Relaxed surfaces of SiGe (F-43m)

Miller indices refer to the conventional cell with roughly a = 5.5 Å. A slab's termination, or an adsorbate's site, needn't be the most stable one. Unless it was free, the lattice is the bulk crystal's, which may come from another functional.

A (211) slab (28 Ge and 28 Si atoms), relaxed in r2SCAN with the first 24 atoms held:
56
Lattice="7.8421 0 0 3.921 9.6045 0 0 0 28.6148" pbc="T T F"
Si 3.921 3.202 11.478
Si 7.842 3.202 11.478
Ge 3.921 5.603 11.478
Ge 7.842 5.603 11.478
Si 5.882 6.403 12.61
Si 9.803 6.403 12.61
Ge 5.882 8.804 12.61
Ge 9.803 8.804 12.61
Si 0 0 13.741
Si 3.921 0 13.741
Ge 3.921 2.401 13.741
Ge 7.842 2.401 13.741
Si 1.961 3.202 14.873
Si 5.882 3.202 14.873
Ge 5.882 5.603 14.873
Ge 9.803 5.603 14.873
Si 3.921 6.403 16.005
Si 7.842 6.403 16.005
Ge 3.921 8.804 16.005
Ge 7.842 8.804 16.005
Si 1.961 0 17.137
Si 5.882 0 17.137
Ge 1.961 2.401 17.137
Ge 5.882 2.401 17.137
Ge 3.902 2.546 6.598
Si 0.738 0.026 7.032
Si 2.987 0.562 7.5
Ge 7.843 2.191 7.468
Ge 5.865 5.64 7.64
Si 2.032 3.257 8.025
Si 5.764 3.218 8.056
Ge 9.796 5.559 8.584
Si 7.642 6.374 9.146
Si 4.09 6.377 9.161
Ge 3.956 8.777 9.208
Ge 7.83 8.782 9.212
Ge 5.88 2.395 10.328
Si 9.812 9.596 10.31
Si 1.948 0.009 10.379
Ge 1.955 2.425 10.354
Si 3.921 3.227 18.224
Ge 3.925 5.622 18.24
Si 7.842 3.233 18.251
Ge 7.843 5.632 18.313
Si 5.839 6.341 19.478
Si 9.85 6.341 19.475
Ge 5.721 8.778 19.46
Ge 9.974 8.778 19.461
Si 3.927 0.026 19.987
Ge 3.924 2.327 20.524
Ge 7.845 2.401 20.533
Si 3.927 9.556 20.948
Si 2.01 3.631 21.082
Si 5.836 3.632 21.083
Ge 2.601 5.776 21.806
Ge 5.244 5.777 21.81
